Relaxed crystal structures

Lu2MgSe4 (Fd-3m), relaxed in r2SCAN:
{"group": "Fd-3m", "origin": 2, "cell": {"a": 11.453}, "sites": [["Lu", "16c", 0, 0, 0], ["Mg", "8b", 0.375, 0.375, 0.375], ["Se", "32e", 0.2445, 0.2445, 0.2445]]}

CsLu2Cu3Se5 (Cmcm), relaxed in r2SCAN:
{"group": "Cmcm", "cell": {"a": 4.068, "b": 14.576, "c": 17.123}, "sites": [["Cs", "4c", 0, 0.0608, 0.25], ["Lu", "8f", 0, 0.1936, 0.5922], ["Cu", "4c", 0, 0.3447, 0.25], ["Cu", "8f", 0, 0.4195, 0.5328], ["Se", "4c", 0, 0.762, 0.25], ["Se", "8f", 0, 0.1694, 0.0686], ["Se", "8f", 0, 0.4357, 0.1124]]}

TlLuS2 (R-3m), relaxed in r2SCAN:
{"group": "R-3m", "cell": {"a": 3.924, "c": 22.548}, "sites": [["Tl", "3a", 0, 0, 0], ["Lu", "3b", 0, 0, 0.5], ["S", "6c", 0, 0, 0.2314]]}

NaLuCl4 (Pbcn), relaxed in r2SCAN:
{"group": "Pbcn", "cell": {"a": 6.221, "b": 15.838, "c": 6.568}, "sites": [["Na", "4c", 0, 0.1811, 0.25], ["Lu", "4c", 0, 0.4276, 0.25], ["Cl", "8d", 0.2327, 0.4497, 0.5759], ["Cl", "8d", 0.2394, 0.3175, 0.0973]]}

Lu2MgS4 (Fd-3m), relaxed in r2SCAN:
{"group": "Fd-3m", "origin": 2, "cell": {"a": 10.95}, "sites": [["Lu", "16c", 0, 0, 0], ["Mg", "8b", 0.375, 0.375, 0.375], ["S", "32e", 0.2443, 0.2443, 0.2443]]}
